Relaxed surfaces of GeFe7 (C2/m)

Miller indices refer to the conventional cell with roughly a = 5.0 Å, b = 8.1 Å, c = 4.8 Å, beta = 100.0°. A slab's termination, or an adsorbate's site, needn't be the most stable one. Unless it was free, the lattice is the bulk crystal's, which may come from another functional.

A (001) slab (21 Fe and 3 Ge atoms, net moment 55.4 μB), relaxed in r2SCAN+rVV10 with the first 8 atoms held:
24
Lattice="4.7511 0 0 -2.1417 4.241 0 0 0 26.9861" pbc="T T F"
Fe 2.557 0.35 11.747
Fe -0.84 2.44 11.747
Fe 0.436 0.709 12.931
Fe 1.74 2.829 12.871
Fe 3.017 1.098 14.056
Fe -0.38 3.188 14.056
Fe 0.872 1.417 15.239
Ge 2.177 3.538 15.239
Fe 3.121 1.218 7.11
Fe -0.32 3.336 7.11
Fe 2.156 3.504 8.136
Fe 0.859 1.396 8.181
Fe 3.458 1.815 9.38
Fe 0.061 3.905 9.38
Fe 1.305 2.121 10.552
Ge 2.608 4.239 10.561
Fe 3.48 1.751 16.426
Fe -0.006 3.896 16.426
Fe 1.31 2.129 17.518
Fe 0.008 0.013 17.592
Fe 2.629 0.456 18.783
Fe -0.778 2.552 18.783
Fe 0.384 0.624 19.794
Ge 1.691 2.749 19.88

A (201) slab (42 Fe and 6 Ge atoms, net moment 111 μB), relaxed in r2SCAN+rVV10:
48
Lattice="7.0168 0 0 2.3497 6.6116 0 0 0 24.3318" pbc="T T F"
Ge 5.851 4.13 6.939
Fe 8.166 5.764 7.034
Fe 3.497 0.038 7.137
Fe 1.201 0.848 7.079
Fe 3.529 2.491 7.098
Fe 1.207 3.282 7.137
Fe 5.871 1.603 7.161
Fe 3.477 4.995 7.161
Ge 0 0 9.123
Fe 4.645 0.835 9.127
Fe 2.327 1.643 9.101
Fe 7.026 2.507 9.121
Fe 4.695 3.314 9.102
Fe 2.342 4.097 9.127
Fe 7.035 4.966 9.111
Fe 4.715 5.781 9.121
Fe 5.881 1.638 11.146
Ge 3.511 2.478 11.149
Fe 5.83 4.115 11.127
Fe 3.512 4.993 11.146
Fe 8.186 5.779 11.146
Fe 1.186 0.837 11.17
Fe 8.149 3.312 11.165
Fe 5.85 6.57 11.165
Fe 4.671 0.857 13.167
Fe 2.335 1.648 13.186
Fe 7.009 2.434 13.185
Fe 4.691 3.312 13.205
Fe 2.371 4.114 13.167
Ge 7.01 4.948 13.183
Fe 4.64 5.789 13.185
Fe 9.334 6.589 13.162
Ge 1.155 0.815 15.209
Fe 5.806 1.646 15.21
Fe 3.486 2.461 15.22
Fe 8.179 3.329 15.204
Fe 5.826 4.113 15.23
Fe 3.495 4.92 15.21
Fe 8.193 5.784 15.231
Fe 5.876 6.592 15.204
Fe 4.674 0.777 17.195
Fe 7.044 2.431 17.17
Fe 2.297 4.144 17.195
Fe 6.992 4.936 17.234
Fe 4.65 5.823 17.17
Fe 2.355 1.662 17.298
Fe 9.32 6.579 17.253
Ge 4.67 3.296 17.393

A (110) slab (21 Fe and 3 Ge atoms, net moment 56 μB), relaxed in r2SCAN+rVV10 with the first 10 atoms held:
24
Lattice="4.7511 0 0 -0.4325 4.7292 0 0 0 26.1994" pbc="T T F"
Fe 4.371 2.98 10.742
Ge 2.177 4.099 11.264
Fe 0.415 0.488 11.786
Fe 3.046 1.606 12.317
Fe 0.875 2.66 12.868
Fe 3.482 3.784 13.361
Fe 1.769 0.178 13.853
Fe 4.35 1.232 14.404
Fe 2.229 2.35 14.936
Ge 0.035 3.468 15.458
Ge 0.071 0.021 7.178
Fe 2.552 0.993 7.636
Fe 0.454 2.305 8.085
Fe 3 3.282 8.613
Fe 0.885 4.412 9.205
Fe 3.908 0.823 9.65
Fe 1.742 1.864 10.201
Fe 2.587 4.579 15.993
Fe 0.897 0.984 16.526
Fe 3.476 2.048 17.029
Fe 1.377 3.155 17.651
Fe 3.902 4.295 18.1
Fe 2.138 0.726 18.558
Fe 4.578 1.826 19.048

A (010) slab (21 Fe and 3 Ge atoms, net moment 55.6 μB), relaxed in r2SCAN+rVV10 with the first 8 atoms held:
24
Lattice="4.7489 0 0 0.8655 4.9036 0 0 0 24.2849" pbc="T T F"
Fe 1.314 0.633 11.116
Fe 4.301 4.271 11.116
Fe 3.868 1.819 11.174
Fe 1.747 3.085 11.174
Ge 0 0 13.168
Fe 2.561 1.232 13.168
Fe 0.433 2.452 13.168
Fe 3.053 3.672 13.168
Fe 3.85 1.798 7.046
Fe 1.764 3.106 7.046
Fe 1.315 0.645 7.14
Fe 4.3 4.259 7.14
Fe 0 0 9.1
Fe 2.626 1.222 9.107
Ge 0.433 2.452 9.143
Fe 2.988 3.682 9.107
Fe 1.309 0.64 15.215
Fe 3.877 1.822 15.17
Fe 1.737 3.081 15.17
Fe 4.306 4.264 15.215
Fe 0 0 17.168
Fe 2.597 1.193 17.153
Fe 3.017 3.711 17.153
Ge 0.433 2.452 17.323

A (011) slab (42 Fe and 6 Ge atoms, net moment 110.9 μB), relaxed in r2SCAN+rVV10:
48
Lattice="4.9794 0 0 -0.8254 9.347 0 0 0 24.3172" pbc="T T F"
Ge 0.02 6.991 6.961
Fe 1.597 2.283 7.072
Fe 4.104 2.335 7.149
Fe 3.424 4.719 7.061
Fe 1.628 9.323 7.115
Fe 4.909 -0.001 7.15
Fe 0.958 4.652 7.168
Fe 2.508 7.016 7.171
Fe 3.325 1.137 9.116
Fe 0.841 1.188 9.092
Fe 0.006 3.513 9.106
Ge 2.497 3.505 9.131
Fe 4.156 5.838 9.141
Fe 1.662 5.873 9.133
Fe 0.815 8.185 9.138
Fe 3.308 8.16 9.114
Fe 2.485 -0.001 11.148
Ge 4.976 0.006 11.142
Fe 4.124 2.371 11.145
Fe 0.833 4.657 11.125
Fe 0.031 6.985 11.15
Fe 2.516 7.028 11.13
Fe 1.636 2.322 11.17
Fe 3.329 4.691 11.175
Fe 3.315 1.153 13.142
Fe 0.029 3.522 13.147
Fe 0.831 1.186 13.192
Fe 2.52 3.472 13.172
Ge 1.667 5.838 13.175
Fe 4.158 5.844 13.17
Fe 0.808 8.206 13.168
Fe 3.303 8.163 13.188
Fe 2.488 0.005 15.176
Fe 1.658 2.33 15.211
Ge 4.146 2.338 15.187
Fe 0.824 4.656 15.225
Fe 3.319 4.706 15.201
Fe 0.024 7.006 15.179
Fe 2.51 7.031 15.203
Fe 4.156 9.318 15.185
Fe 0.706 1.192 17.15
Fe 3.31 8.174 17.146
Fe 2.54 3.508 17.169
Fe 0.067 3.56 17.246
Fe 1.734 5.844 17.167
Fe 4.191 5.868 17.202
Fe 3.22 1.125 17.256
Ge 0.819 8.199 17.356

A (021) slab (28 Fe and 4 Ge atoms, net moment 74.5 μB), relaxed in r2SCAN+rVV10 with the first 12 atoms held:
32
Lattice="4.9794 0 0 1.6643 6.1843 0 0 0 25.6469" pbc="T T F"
Fe 5.792 5.737 10.946
Fe 3.302 5.775 10.903
Fe 1.664 3.537 11.68
Ge 4.154 3.537 11.68
Fe 2.516 1.336 12.413
Fe 5.006 1.299 12.457
Fe 2.496 5.282 13.19
Fe 4.987 5.328 13.229
Fe 3.302 3.089 14.006
Fe 5.792 3.127 13.963
Ge 1.664 0.889 14.74
Fe 4.154 0.889 14.74
Fe 3.185 4.405 7.171
Fe 5.632 4.354 7.221
Fe 1.61 2.199 7.891
Fe 4.061 2.268 7.869
Ge 0.081 0.054 8.514
Fe 2.56 0.007 8.608
Fe 2.477 3.969 9.395
Fe 4.968 3.97 9.394
Fe 3.31 1.75 10.134
Fe 0.83 1.781 10.169
Fe 4.17 4.839 15.523
Fe 1.674 4.869 15.495
Fe 5.013 2.638 16.244
Fe 2.515 2.671 16.261
Fe 0.75 0.421 17.11
Fe 3.244 0.458 17.088
Fe 3.359 4.393 17.753
Ge 5.846 4.49 17.921
Fe 1.849 2.213 18.453
Fe 4.293 2.244 18.46

A (11-1) slab (28 Fe and 4 Ge atoms, net moment 74.2 μB), relaxed in r2SCAN+rVV10 with the first 12 atoms held:
32
Lattice="4.7511 0 0 2.1768 5.8642 0 0 0 27.2095" pbc="T T F"
Fe 3.046 4.875 11.28
Fe 5.167 3.714 11.708
Ge 2.609 2.559 12.143
Fe 4.803 1.403 12.578
Fe 2.173 0.242 13.006
Fe 6.52 4.975 13.375
Fe 3.914 3.838 13.834
Fe 1.308 2.701 14.293
Fe 3.478 1.57 14.662
Fe 0.848 0.408 15.09
Ge 5.219 5.117 15.525
Fe 2.662 3.962 15.961
Fe 5.454 4.535 7.151
Fe 2.984 3.52 7.583
Fe 5.161 2.353 7.915
Fe 2.573 1.175 8.313
Ge 0.028 0.003 8.666
Fe 4.357 4.72 9.218
Fe 1.741 3.563 9.626
Fe 3.907 2.415 10
Fe 1.31 1.271 10.428
Fe 3.465 0.142 10.908
Fe 4.772 2.799 16.392
Fe 2.189 1.681 16.789
Fe 4.356 0.554 17.227
Fe 3.915 5.248 17.65
Fe 6.091 4.117 18.018
Fe 3.443 2.975 18.513
Ge 0.902 1.863 19.046
Fe 3.067 0.585 19.306
Fe 2.712 5.289 19.677
Fe 4.96 4.201 20.059

A (111) slab (28 Fe and 4 Ge atoms, net moment 75.2 μB), relaxed in r2SCAN+rVV10 with the first 12 atoms held:
32
Lattice="4.7511 0 0 1.7092 6.8054 0 0 0 25.4032" pbc="T T F"
Fe 3.903 6.246 10.698
Fe 2.578 4.193 11.092
Fe 1.301 2.122 11.421
Ge 0 0 11.798
Fe 5.159 4.684 12.175
Fe 3.882 2.612 12.504
Fe 2.557 0.559 12.899
Fe 3.014 5.265 13.255
Fe 1.761 3.165 13.612
Fe 0.436 1.112 14.006
Fe 5.62 5.846 14.335
Ge 4.319 3.724 14.713
Fe 0.51 0.059 7.178
Fe 5.616 4.837 7.479
Fe 4.453 2.536 7.849
Fe 3.014 0.496 8.155
Fe 3.427 5.181 8.502
Ge 2.137 3.039 8.761
Fe 0.853 0.975 9.292
Fe 6.021 5.711 9.605
Fe 4.726 3.636 9.975
Fe 3.435 1.552 10.336
Fe 3.028 1.597 15.104
Fe 3.444 6.34 15.423
Fe 2.121 4.283 15.798
Fe 0.871 2.185 16.14
Fe 4.395 0.134 16.617
Fe 4.792 4.857 16.962
Fe 3.446 2.738 17.274
Ge 2.122 0.59 17.671
Fe 2.554 5.183 17.944
Fe 1.173 3.131 18.241

A (100) slab (35 Fe and 5 Ge atoms, net moment 93.7 μB), relaxed in r2SCAN+rVV10:
40
Lattice="4.7489 0 0 0 8.0929 0 0 0 26.3871" pbc="T T F"
Fe 2.978 0 7.26
Fe 1.714 2.146 7.814
Fe 1.714 5.947 7.814
Ge 0.155 4.046 8.133
Fe 0.525 0 8.25
Fe 3.904 1.961 8.871
Fe 3.904 6.132 8.871
Fe 2.602 4.046 9.408
Fe 2.57 0 9.543
Fe 1.31 2.044 10.142
Fe 1.31 6.049 10.142
Fe 4.743 4.046 10.704
Ge 0.001 0 10.751
Fe 3.439 2.06 11.36
Fe 3.439 6.033 11.36
Fe 2.123 4.046 11.949
Fe 2.189 0 11.989
Fe 0.877 2.001 12.579
Fe 0.877 6.092 12.579
Fe 4.316 0 13.194
Ge 4.316 4.046 13.194
Fe 3.007 2.001 13.808
Fe 3.007 6.092 13.808
Fe 1.694 0 14.398
Fe 1.761 4.046 14.438
Fe 0.444 2.06 15.027
Fe 0.444 6.033 15.027
Ge 3.882 0 15.636
Fe 3.889 4.046 15.683
Fe 2.574 2.044 16.245
Fe 2.574 6.049 16.245
Fe 1.314 0 16.844
Fe 1.282 4.046 16.979
Fe 4.728 1.961 17.516
Fe 4.728 6.132 17.516
Fe 3.359 0 18.137
Ge 3.728 4.046 18.254
Fe 2.169 2.146 18.574
Fe 2.169 5.947 18.574
Fe 0.906 0 19.127

A (130) slab (70 Fe and 10 Ge atoms, net moment 187 μB), relaxed in r2SCAN+rVV10:
80
Lattice="4.7489 0 0 -2.1526 16.79 0 0 0 25.9579" pbc="T T F"
Fe 2.489 15.029 7.194
Fe 1.529 1.778 7.457
Fe 2.919 10.118 7.468
Fe 3.255 5.444 7.721
Fe -0.089 13.882 7.745
Fe 3.8 0.668 7.991
Fe 0.427 9.063 7.995
Ge 0.834 4.355 8.133
Ge 2.157 12.686 8.113
Fe 2.673 7.92 8.486
Fe -0.83 16.395 8.503
Fe 3.029 3.216 8.799
Fe -0.395 11.612 8.818
Fe 0.031 6.792 9.035
Fe 1.268 15.276 9.169
Fe 1.732 10.553 9.435
Fe 0.41 2.173 9.462
Fe 2.177 5.815 9.749
Fe -1.293 14.236 9.757
Fe 2.552 1.098 10.036
Fe -0.872 9.469 9.994
Fe -0.43 4.715 10.321
Fe 0.861 13.12 10.335
Ge 1.307 8.368 10.6
Ge 4.736 0.017 10.662
Fe 1.751 3.66 10.877
Fe 3.054 12.067 10.869
Fe 3.511 7.305 11.172
Fe 0.015 15.725 11.239
Fe 3.853 2.562 11.51
Fe 0.415 10.959 11.485
Fe 0.865 6.231 11.782
Fe 2.147 14.648 11.815
Fe 1.302 1.554 12.132
Fe 2.619 9.938 12.089
Fe 3.004 5.176 12.371
Fe -0.458 13.576 12.386
Fe -0.001 8.826 12.692
Fe 3.416 0.445 12.753
Ge 0.433 4.099 12.979
Ge 1.731 12.494 12.979
Fe 2.199 7.752 13.205
Fe -1.286 16.161 13.266
Fe 2.611 3.022 13.587
Fe -0.829 11.411 13.572
Fe -0.437 6.643 13.826
Fe 0.842 15.049 13.869
Fe 1.315 10.339 14.143
Fe 0 1.966 14.176
Fe 1.761 5.635 14.448
Fe -1.702 14.028 14.473
Fe 3.447 9.262 14.719
Fe 2.104 0.893 14.786
Fe 3.864 4.537 15.081
Fe 0.407 12.92 15.089
Ge 0.878 8.18 15.296
Ge 2.155 16.619 15.358
Fe 1.296 3.483 15.637
Fe 2.6 11.867 15.623
Fe 3.062 7.1 15.922
Fe -0.415 15.518 15.964
Fe 3.437 2.382 16.209
Fe 0.006 10.752 16.201
Fe 0.456 6.024 16.496
Fe 1.729 14.434 16.523
Fe 2.193 9.712 16.788
Fe 0.834 1.405 16.923
Fe -0.892 13.375 17.14
Fe 2.585 4.982 17.159
Fe 2.942 0.277 17.472
Fe -0.458 8.592 17.455
Ge 0.031 3.842 17.825
Ge 1.305 12.301 17.845
Fe 1.814 7.53 17.967
Fe -1.714 15.924 17.963
Fe 2.359 2.753 18.237
Fe -1.198 11.105 18.213
Fe -0.663 6.419 18.501
Fe 0.543 14.869 18.49
Fe 0.973 9.958 18.764

A (131) slab (84 Fe and 12 Ge atoms, net moment 225.7 μB), relaxed in r2SCAN+rVV10:
96
Lattice="7.4543 0 0 -3.276 12.3826 0 0 0 26.3905" pbc="T T F"
Fe 4.312 9.787 7.15
Fe 0.572 0.114 7.445
Fe -1.035 6.353 7.421
Fe -0.496 9.181 7.646
Fe 1.189 2.972 7.65
Fe 1.699 5.805 7.898
Fe 0.063 12.01 7.905
Ge 2.266 8.557 8.022
Ge 3.899 2.38 8.1
Fe 4.399 5.041 8.299
Fe 2.736 11.277 8.316
Fe 6.562 1.854 8.485
Fe 4.963 7.949 8.543
Fe -0.24 4.548 8.813
Fe -1.856 10.755 8.846
Fe 1.933 1.195 9.102
Fe 0.313 7.389 9.086
Fe 2.469 3.998 9.393
Fe 0.828 10.181 9.392
Fe 4.727 0.582 9.624
Fe 3.096 6.744 9.621
Fe 5.265 3.418 9.901
Fe 3.637 9.596 9.894
Ge 7.448 0.015 10.14
Ge -1.63 6.191 10.141
Fe 0.508 2.764 10.355
Fe -1.11 8.951 10.377
Fe 1.104 5.625 10.627
Fe -0.521 11.82 10.641
Fe 3.345 2.192 10.892
Fe 1.721 8.383 10.88
Fe 2.246 11.198 11.144
Fe 3.88 5.009 11.158
Fe 6.045 1.632 11.432
Fe 4.41 7.822 11.427
Fe -0.796 4.399 11.677
Fe -2.43 10.59 11.676
Fe 1.404 1.052 11.935
Fe -0.229 7.241 11.939
Ge 1.932 3.825 12.17
Ge 0.303 10.013 12.173
Fe 4.115 0.414 12.412
Fe 2.471 6.605 12.409
Fe 4.68 3.253 12.673
Fe 3.043 9.445 12.672
Fe 5.283 6.022 12.916
Fe 3.645 12.211 12.92
Fe -0.001 2.645 13.195
Fe -1.637 8.835 13.196
Fe 0.533 5.459 13.475
Fe -1.104 11.653 13.471
Fe 2.773 2.035 13.719
Fe 1.136 8.227 13.717
Fe 3.345 4.875 13.981
Fe 1.701 11.066 13.979
Ge 5.513 1.468 14.217
Ge 3.885 7.656 14.221
Fe 6.046 4.24 14.451
Fe 4.412 10.428 14.456
Fe 0.792 0.891 14.715
Fe -0.842 7.081 14.714
Fe 1.407 3.659 14.963
Fe -0.229 9.848 14.959
Fe 3.57 0.282 15.246
Fe 1.937 6.471 15.233
Fe 4.095 3.098 15.511
Fe 2.472 9.288 15.498
Fe 3.062 12.043 15.749
Fe 4.712 5.856 15.763
Fe -0.528 2.529 16.013
Fe -2.146 8.716 16.036
Ge -0.008 5.29 16.25
Ge -1.632 11.465 16.25
Fe 2.18 1.885 16.497
Fe 0.551 8.063 16.489
Fe 2.721 4.737 16.77
Fe 1.09 10.899 16.766
Fe 4.988 1.299 16.999
Fe 3.347 7.483 16.997
Fe 5.504 4.092 17.305
Fe 3.884 10.286 17.288
Fe 0.218 0.726 17.545
Fe -1.398 6.932 17.577
Fe 0.853 3.531 17.847
Fe -0.746 9.627 17.905
Fe 3.081 0.204 18.075
Fe 1.418 6.439 18.091
Ge 1.917 9.101 18.29
Ge 3.551 2.924 18.368
Fe 4.117 5.676 18.492
Fe 2.478 11.853 18.486
Fe 6.313 2.3 18.744
Fe 4.627 8.509 18.74
Fe -2.21 11.367 18.945
Fe -0.603 5.128 18.969
Fe 1.505 1.694 19.241

A (11-2) slab (35 Fe and 5 Ge atoms, net moment 94.4 μB), relaxed in r2SCAN+rVV10 with the first 15 atoms held:
40
Lattice="4.7511 0 0 0.0351 9.0765 0 0 0 24.7523" pbc="T T F"
Fe 2.662 6.359 10.61
Fe 1.737 0.01 10.869
Fe 0.848 2.737 11.127
Fe 0.031 5.441 11.44
Fe 3.917 8.202 11.718
Ge 3.042 1.828 11.961
Fe 2.202 4.529 12.204
Fe 1.337 7.29 12.482
Fe 0.485 0.918 12.795
Fe 4.347 3.645 13.054
Fe 3.457 6.372 13.312
Fe 2.605 -0.001 13.625
Fe 1.74 2.761 13.904
Ge 0.9 5.462 14.146
Fe 0.06 8.164 14.389
Fe 4.268 7.356 7.133
Fe 3.373 0.938 7.433
Ge 2.601 3.623 7.648
Fe 1.79 6.28 7.799
Fe 0.851 0.055 8.099
Fe 0.113 2.785 8.347
Fe 3.942 5.451 8.636
Fe 3.001 8.17 8.932
Fe 2.176 1.823 9.277
Fe 1.319 4.592 9.53
Ge 0.463 7.264 9.796
Fe 4.354 0.904 10.008
Fe 3.508 3.655 10.292
Fe 3.905 1.824 14.679
Fe 3.088 4.562 14.991
Fe 2.2 7.287 15.239
Fe 1.307 0.911 15.505
Fe 0.475 3.648 15.787
Fe 4.322 6.449 16.151
Ge 3.514 9.055 16.465
Fe 2.633 2.717 16.61
Fe 1.774 5.453 16.861
Fe 1.082 8.186 17.107
Fe 0.114 1.921 17.304
Fe 4.018 4.522 17.593
